Relaxed point defects in Zr2ON2 (C2/m)

Each is one defect in a periodic cell, named by the atoms that it adds and removes. Nearby atoms may have rearranged, and its site needn't be the most stable one. Unless it was free, the lattice is the bulk crystal's, which may come from another functional.

Pb in place of one Zr atom (N30O15PbZr29), loosely relaxed in r2SCAN:
75
Lattice="5.3525 1.648 8.1054 1.4865 6.5918 -8.0992 -6.839 8.2398 -0.0062" pbc="T T T"
O 1.489 6.594 -8.083
Zr -2.88 11.541 -7.044
Zr 0.775 8.225 -6.567
N -4.056 13.2 -5.778
N 0.485 6.59 -5.329
N 0.49 9.87 -5.342
O -1.982 8.227 -5.014
O -1.983 11.533 -5.009
Zr -4.285 11.547 -4.271
Zr 2.548 6.595 -4.249
Zr -1.075 6.59 -3.864
Zr -1.067 9.891 -3.875
Zr -1.073 13.179 -3.838
O 3.431 8.237 -3.082
O -3.396 9.895 -3.085
O -3.419 13.191 -3.082
N 0.986 3.281 -2.799
N 0.98 6.607 -2.798
N 0.985 9.888 -2.803
N -1.296 4.929 -2.345
N -1.302 8.246 -2.33
N -1.298 11.541 -2.335
N -1.305 14.834 -2.313
Zr 0.732 4.957 -1.575
Zr 0.704 8.246 -1.569
Zr -6.117 9.899 -1.555
Zr 0.728 11.525 -1.562
Zr -2.439 6.574 -1.076
Zr 4.35 8.236 -1.065
Zr -2.449 9.907 -1.083
Zr -2.469 13.187 -1.07
N 2.415 4.933 -0.279
N -4.399 6.615 -0.278
N 2.385 8.236 -0.27
N -4.404 9.871 -0.283
N 2.421 11.547 -0.28
O -0.011 6.468 -0.1
O 0.015 10.012 -0.088
O 0.002 3.251 -0.015
O 0.015 13.221 0.005
N -2.411 4.94 0.272
N 4.414 6.594 0.282
N -2.379 8.245 0.3
N 4.411 9.878 0.281
N -2.408 11.537 0.278
Zr 2.477 3.289 1.065
Zr 2.468 6.58 1.071
Zr -4.371 8.242 1.084
Zr 2.459 9.899 1.063
Zr -0.698 4.929 1.533
Zr 6.123 6.595 1.549
Zr -0.7 11.544 1.548
Pb -0.736 8.236 1.577
N 1.298 1.635 2.324
N 1.308 4.929 2.318
N 1.286 8.241 2.322
N 1.305 11.548 2.326
N -0.995 6.486 2.838
N -0.991 9.974 2.849
N -0.993 13.196 2.763
O 3.369 3.296 3.101
O 3.378 6.599 3.084
O -3.435 8.241 3.091
Zr 1.069 3.286 3.829
Zr 1.066 6.567 3.884
Zr 1.067 9.916 3.89
Zr 4.289 4.933 4.25
Zr -2.561 9.892 4.271
O 1.938 4.94 5.02
O 1.972 8.233 5.003
N -0.486 6.62 5.337
N -0.478 9.885 5.354
N 4.051 3.295 5.782
Zr -0.776 8.241 6.57
Zr 2.892 4.935 7.036

Pb in place of one Zr atom (N30O15PbZr29, charge +2), loosely relaxed in r2SCAN:
75
Lattice="5.3525 1.648 8.1054 1.4865 6.5918 -8.0992 -6.839 8.2398 -0.0062" pbc="T T T"
Zr -2.973 11.527 -7.201
Zr 0.758 8.052 -6.581
N -3.989 13.041 -5.786
N 0.543 6.42 -5.358
N 0.548 9.681 -5.34
O -1.271 11.615 -5.202
O -1.882 8.163 -5.041
Zr 2.507 6.509 -4.288
Zr -4.391 11.463 -4.276
Zr -0.984 6.522 -3.869
Zr -1 9.857 -3.87
Zr -1.22 13.134 -3.771
O -3.203 10 -3.217
O 3.391 8.18 -3.137
O -3.372 13.123 -3.118
N 0.955 3.299 -2.785
N 0.977 6.601 -2.786
N 0.946 9.84 -2.804
N -1.3 4.891 -2.399
N -1.338 8.218 -2.358
N -1.316 11.557 -2.301
N -1.323 14.836 -2.249
Zr 0.736 11.513 -1.63
Zr 0.636 1.709 -1.513
Zr 0.67 4.98 -1.539
Zr 0.617 8.227 -1.49
Zr -2.401 6.601 -1.069
Zr -2.428 9.906 -1.075
Zr 4.353 8.174 -1.045
Zr -2.513 13.159 -1.021
N -4.458 6.615 -0.415
N -4.423 9.902 -0.355
N 2.412 11.494 -0.364
N 2.382 8.178 -0.318
N 2.368 4.909 -0.248
O -0.147 6.478 -0.167
O 0.014 10.024 -0.109
O 0.131 13.211 -0.082
O -0.123 3.292 0.004
N -2.473 4.917 0.19
N 4.404 6.55 0.329
N -2.406 8.27 0.298
N 4.406 9.839 0.257
N -2.405 11.526 0.333
Zr 2.452 3.25 1.035
Zr -4.4 8.216 0.973
Zr 2.436 9.846 0.99
Zr 2.434 6.589 1.093
Zr -0.641 14.682 1.439
Zr -0.648 11.357 1.534
Zr -0.917 4.724 1.567
Pb -0.889 7.806 1.864
N 1.304 1.554 2.277
N 1.356 8.219 2.301
N 1.378 11.527 2.289
N 1.042 5.059 2.374
N -0.982 13.073 2.696
N -1.056 9.941 3.005
O 3.22 3.342 3.066
O 3.378 6.516 3.089
O -3.491 8.158 3.085
Zr 0.986 3.257 3.797
Zr 1.27 6.538 3.938
Zr 1.414 9.852 3.865
Zr 4.33 4.885 4.213
N -0.696 9.265 4.218
Zr -2.91 9.859 4.19
O 1.92 4.881 5.024
N -0.598 6.525 5.037
O 1.998 8.186 5.048
N -0.201 10.138 5.26
N 4.035 3.229 5.719
Zr -0.734 8.224 6.295
Zr 2.89 4.897 6.994
O -1.47 9.886 8.059

Pb in place of one Zr atom (N30O15PbZr29, charge +4), loosely relaxed in r2SCAN:
75
Lattice="5.3525 1.648 8.1054 1.4865 6.5918 -8.0992 -6.839 8.2398 -0.0062" pbc="T T T"
Zr -2.863 11.558 -7.118
Zr 0.792 8.269 -6.614
N -4.014 13.199 -5.843
N 0.516 6.572 -5.405
N 0.52 9.871 -5.344
O -1.963 11.526 -5.055
O -1.939 8.243 -5.021
Zr 2.446 6.594 -4.309
Zr -4.306 11.541 -4.325
Zr -0.984 6.587 -3.878
Zr -1.023 9.933 -3.848
Zr -1.413 13.191 -3.815
O 3.382 8.244 -3.116
O -3.416 9.944 -3.096
O -3.456 13.196 -3.143
N 0.975 3.294 -2.829
N 0.947 6.605 -2.797
N 0.961 9.924 -2.774
N -1.302 4.918 -2.35
N -1.319 8.276 -2.324
N -1.34 11.554 -2.325
N -1.384 14.84 -2.301
Zr -6.105 9.927 -1.615
Zr 0.708 4.94 -1.539
Zr 0.686 8.238 -1.548
Zr 0.636 11.483 -1.466
Zr -2.361 6.576 -1.044
Zr 4.338 8.23 -1.017
Zr -2.41 9.911 -1.036
Zr -2.44 13.174 -0.985
N -4.389 6.617 -0.433
N -4.391 9.857 -0.351
N 2.447 11.593 -0.375
N 2.431 4.896 -0.305
N 2.376 8.249 -0.29
O 0.024 13.314 -0.236
O -0.004 3.172 -0.107
O 0.043 10.049 -0.052
O 0.022 6.491 -0.023
N -2.347 4.961 0.337
N 4.393 6.598 0.311
N 4.41 9.883 0.282
N -2.343 8.245 0.393
N -2.353 11.512 0.359
Zr 2.418 6.569 1.006
Zr -4.416 8.22 1.001
Zr 2.438 9.932 0.986
Zr 2.475 3.271 1.055
Zr -0.66 14.822 1.436
Zr -0.736 5.034 1.74
Pb -0.751 8.204 1.778
Zr -0.756 11.414 1.784
N 1.307 11.541 2.25
N 1.311 1.631 2.296
N 1.308 4.93 2.278
N 1.308 8.245 2.34
N -0.945 13.199 2.71
O 3.419 3.297 3.04
O -3.372 8.244 3.026
O 3.398 6.595 3.081
N -0.822 6.308 3.488
N -0.807 10.144 3.509
Zr 1.018 3.293 3.834
Zr 1.415 6.534 3.918
Zr 1.42 9.928 3.909
Zr 4.34 4.911 4.237
Zr -2.874 9.899 4.297
N -0.643 6.712 4.825
N -0.609 9.813 4.883
O 1.982 4.885 4.996
O 2.065 8.234 5.014
N 4.061 3.283 5.759
Zr -0.804 8.224 6.376
Zr 2.964 4.946 7.057
O -1.421 9.836 7.935

Pb in place of one Zr atom (N30O15PbZr29, charge +1, atomic moments summing to 0.9 μB), loosely relaxed in r2SCAN:
75
Lattice="5.3525 1.648 8.1054 1.4865 6.5918 -8.0992 -6.839 8.2398 -0.0062" pbc="T T T"
O 1.439 6.59 -8.003
Zr -2.879 11.527 -7.016
Zr 0.751 8.21 -6.394
N -4.032 13.108 -5.837
N 0.509 9.891 -5.32
O -2.021 8.258 -5.038
O -1.936 11.511 -5.012
N 0.478 6.598 -4.868
Zr -4.255 11.518 -4.258
Pb 2.964 6.594 -4.083
Zr -1.095 9.887 -3.859
Zr -1.407 6.592 -3.842
Zr -0.985 13.138 -3.84
N 0.749 6.567 -3.326
O -3.401 9.876 -3.121
O 3.606 8.486 -3.003
O -3.261 12.932 -2.985
N 0.97 3.313 -2.796
N 0.99 9.855 -2.812
N -1.351 4.94 -2.302
N -1.35 8.241 -2.324
N -1.234 11.471 -2.32
N -1.329 14.83 -2.343
Zr 0.693 4.961 -1.678
Zr 0.656 8.278 -1.602
Zr 0.755 11.512 -1.581
Zr -6.143 9.941 -1.52
Zr -2.488 9.883 -1.101
Zr -2.489 6.584 -1.025
Zr 4.432 8.264 -0.996
Zr -2.393 13.175 -1.024
N 2.407 4.972 -0.365
N 2.413 8.217 -0.36
N -4.443 6.593 -0.287
N -4.428 9.888 -0.305
N 2.415 11.527 -0.277
O -0.01 3.351 -0.058
O -0.005 6.592 -0.104
O 0.046 9.811 -0.052
O -0.076 13.187 -0.006
N -2.423 4.946 0.296
N -2.429 8.245 0.257
N -2.409 11.514 0.27
N 4.445 6.602 0.366
N 4.442 9.882 0.368
Zr 2.465 3.313 1.034
Zr 2.438 6.584 1.008
Zr 2.412 9.868 1.034
Zr -4.385 8.252 1.053
Zr -0.68 4.906 1.494
Zr -0.727 11.574 1.55
Zr -0.787 8.242 1.579
Zr 6.11 6.599 1.693
N 1.321 1.738 2.242
N 1.318 4.927 2.283
N 1.269 8.237 2.297
N 1.283 11.549 2.301
N -0.942 6.534 2.757
N -0.948 9.92 2.782
N -0.994 13.186 2.807
O -3.168 8.24 2.974
O 3.437 3.32 3.082
O 3.329 6.573 3.085
Zr 1.112 3.316 3.825
Zr 1.025 6.578 3.802
Zr 1.006 9.906 3.829
Zr 4.23 4.941 4.266
Zr -2.482 9.928 4.284
O 1.934 4.959 5.003
O 1.871 8.242 5.005
N -0.517 6.608 5.324
N -0.532 9.909 5.359
N 4.073 3.361 5.819
Zr -0.798 8.24 6.586
Zr 2.895 4.939 7.065

Pb in place of one Zr atom (N30O15PbZr29, charge +3, atomic moments summing to 0.8 μB), loosely relaxed in r2SCAN:
75
Lattice="5.3525 1.648 8.1054 1.4865 6.5918 -8.0992 -6.839 8.2398 -0.0062" pbc="T T T"
Zr -2.852 11.549 -7.105
Zr 0.796 8.271 -6.624
N -4.016 13.196 -5.848
N 0.522 6.579 -5.404
N 0.529 9.864 -5.35
O -1.957 11.527 -5.056
O -1.923 8.268 -5.023
Zr 2.455 6.595 -4.321
Zr -4.31 11.541 -4.326
Zr -0.975 6.591 -3.873
Zr -1.002 9.937 -3.852
Zr -1.397 13.186 -3.808
O -3.447 13.189 -3.157
O 3.394 8.248 -3.13
O -3.437 9.941 -3.102
N 0.975 3.307 -2.832
N 0.958 6.61 -2.797
N 0.972 9.92 -2.765
N -1.297 4.922 -2.354
N -1.311 8.278 -2.352
N -1.339 11.556 -2.329
N -1.398 14.838 -2.295
Zr -6.107 9.932 -1.634
Zr 0.706 4.949 -1.535
Zr 0.669 8.239 -1.536
Zr 0.64 11.487 -1.455
Zr -2.393 6.58 -1.057
Zr -2.454 9.905 -1.062
Zr 4.332 8.227 -1.021
Zr -2.422 13.172 -0.971
N -4.427 6.573 -0.437
N -4.43 9.889 -0.359
N 2.46 11.599 -0.387
N 2.441 4.89 -0.315
N 2.376 8.247 -0.302
O -0.032 13.288 -0.218
O -0.038 3.17 -0.131
O 0.048 6.487 -0.025
O 0.075 10.045 -0.043
N -2.338 4.969 0.345
N 4.388 6.603 0.318
N -2.425 8.243 0.267
N 4.406 9.88 0.281
N -2.353 11.49 0.365
Zr 2.405 6.573 1.003
Zr -4.432 8.218 0.953
Zr 2.431 9.927 0.978
Zr 2.481 3.276 1.061
Zr -0.662 14.825 1.435
Zr -0.735 5.057 1.77
Pb -0.823 8.213 1.806
Zr -0.745 11.416 1.787
N 1.322 11.548 2.223
N 1.312 1.638 2.29
N 1.316 4.932 2.257
N 1.365 8.244 2.369
N -0.946 13.209 2.706
O 3.415 3.299 3.044
O -3.373 8.242 3.018
O 3.416 6.577 3.087
N -0.792 6.173 3.6
N -0.779 10.286 3.592
Zr 1.02 3.303 3.836
Zr 1.416 6.553 3.908
Zr 1.424 9.91 3.883
Zr 4.342 4.912 4.229
Zr -2.859 9.893 4.291
N -0.631 6.693 4.885
N -0.607 9.788 4.907
O 1.999 4.889 4.983
O 2.065 8.24 5.029
N 4.058 3.27 5.761
Zr -0.812 8.226 6.372
Zr 2.981 4.95 7.062
O -1.421 9.837 7.955

Pb in place of one Zr atom (N30O15PbZr29, charge -2), loosely relaxed in r2SCAN:
75
Lattice="5.3525 1.648 8.1054 1.4865 6.5918 -8.0992 -6.839 8.2398 -0.0062" pbc="T T T"
Zr -2.869 11.55 -7.031
Zr 0.729 8.264 -6.504
N -4.141 13.026 -5.675
N 0.528 6.575 -5.328
N 0.456 9.931 -5.312
O -1.919 8.226 -5.093
O -1.951 11.549 -4.993
Zr 2.588 6.584 -4.285
Zr -4.317 11.508 -4.243
Zr -1.042 6.599 -3.873
Zr -1.071 9.872 -3.857
Zr -1.067 13.157 -3.816
O -3.345 9.841 -3.153
O 3.433 8.246 -3.041
O -3.447 13.135 -3.008
N 0.937 3.273 -2.79
N 1.045 6.589 -2.793
N 0.995 9.904 -2.757
N -1.228 8.216 -2.451
N -1.262 4.962 -2.319
N -1.292 11.527 -2.295
N -1.324 14.808 -2.198
Zr 0.774 4.939 -1.58
Zr 0.742 8.236 -1.573
Zr -6.18 9.883 -1.535
Zr 0.736 11.546 -1.535
Zr -2.485 6.548 -1.142
Zr -2.489 9.918 -1.133
Zr 4.398 8.219 -1.027
Zr -2.456 13.181 -1.037
N -4.424 6.435 -0.415
N -4.43 10.033 -0.435
N 2.421 8.232 -0.276
N 2.429 11.563 -0.265
N 2.41 4.907 -0.243
O 6.714 8.237 -0.056
O -0.06 3.285 -0.005
O 0.154 6.539 0.043
N -2.167 8.23 0.04
O 0.143 9.927 0.04
O -0.043 13.16 0.02
N -2.385 4.963 0.289
N 4.388 6.567 0.341
N 4.411 9.898 0.288
N -2.399 11.499 0.297
Zr 2.437 9.89 1.046
Zr 2.473 3.267 1.063
Zr 2.426 6.58 1.064
Pb -4.266 8.235 1.066
Zr -0.702 4.962 1.547
Zr -0.693 8.233 1.517
Zr 6.114 6.548 1.574
Zr -0.725 11.51 1.558
N 1.287 8.244 2.324
N 1.285 11.51 2.335
N 1.196 1.792 2.418
N 1.297 4.959 2.362
N -1.021 6.608 2.757
N -1.037 9.849 2.764
N -1.06 13.139 2.776
O 3.388 3.28 3.12
O 3.377 6.597 3.102
O -3.461 8.22 3.399
Zr 1.061 6.598 3.849
Zr 1.055 9.88 3.827
Zr 1.061 3.317 3.866
Zr 4.255 4.948 4.267
Zr -2.584 9.894 4.277
O 1.983 8.254 4.952
O 1.96 5.004 5.051
N -0.52 6.598 5.305
N -0.513 9.898 5.308
N 4.007 3.307 5.791
Zr -0.799 8.259 6.549
Zr 2.911 4.944 7.066

Pb in place of one Zr atom (N30O15PbZr29, charge -1, atomic moments summing to 0.8 μB), loosely relaxed in r2SCAN:
75
Lattice="5.3525 1.648 8.1054 1.4865 6.5918 -8.0992 -6.839 8.2398 -0.0062" pbc="T T T"
Zr -2.875 11.537 -7.037
Zr 0.777 8.239 -6.563
N -4.058 13.196 -5.78
N 0.496 6.598 -5.326
N 0.501 9.878 -5.342
O -1.932 8.258 -5.023
O -1.99 11.539 -5.011
Zr 2.551 6.602 -4.269
Zr -4.283 11.548 -4.272
Zr -1.069 6.596 -3.855
Zr -1.054 9.91 -3.87
Zr -1.069 13.192 -3.851
O 3.405 8.25 -3.082
O -3.386 9.901 -3.101
O -3.438 13.199 -3.08
N 0.988 3.275 -2.806
N 0.982 6.626 -2.8
N 0.986 9.895 -2.8
N -1.286 4.923 -2.362
N -1.298 11.571 -2.356
N -1.298 8.256 -2.343
N -1.319 14.855 -2.314
Zr 0.742 4.965 -1.589
Zr 0.678 8.259 -1.563
Zr -6.123 9.905 -1.552
Zr 0.73 11.543 -1.568
Zr -2.454 6.576 -1.074
Zr 4.302 8.247 -1.095
Zr -2.446 9.925 -1.078
Zr -2.463 13.206 -1.071
N 2.415 4.965 -0.283
N -4.425 6.571 -0.281
N -4.422 9.932 -0.298
N 2.416 11.529 -0.281
N 2.351 8.251 -0.249
O -0.069 6.399 -0.145
O -0.087 10.096 -0.147
O -0.021 3.25 -0.027
O -0.027 13.237 -0.012
O -6.751 8.257 0.051
N -2.477 8.253 0.214
N -2.421 4.921 0.277
N 4.42 6.63 0.273
N 4.42 9.867 0.271
N -2.422 11.576 0.286
Zr -4.413 8.252 1.028
Zr 2.48 3.312 1.065
Zr 2.489 6.595 1.096
Zr 2.49 9.902 1.1
Zr -0.692 4.945 1.519
Pb -0.726 8.242 1.54
Zr -0.699 11.542 1.54
Zr 6.124 6.601 1.553
N 1.295 1.657 2.322
N 1.318 4.949 2.307
N 1.313 11.543 2.308
N 1.375 8.249 2.395
N -0.986 13.207 2.76
N -0.988 6.454 2.856
N -0.987 10.018 2.87
O 3.358 3.307 3.11
O 3.424 6.585 3.074
O -3.448 8.253 3.08
Zr 1.062 3.305 3.821
Zr 1.056 6.586 3.878
Zr 1.059 9.914 3.889
Zr 4.305 4.934 4.248
Zr -2.557 9.901 4.261
O 1.928 4.95 5.021
O 1.982 8.244 5.036
N -0.488 6.648 5.341
N -0.475 9.887 5.369
N 4.041 3.289 5.786
Zr -0.785 8.247 6.577
Zr 2.889 4.94 7.031
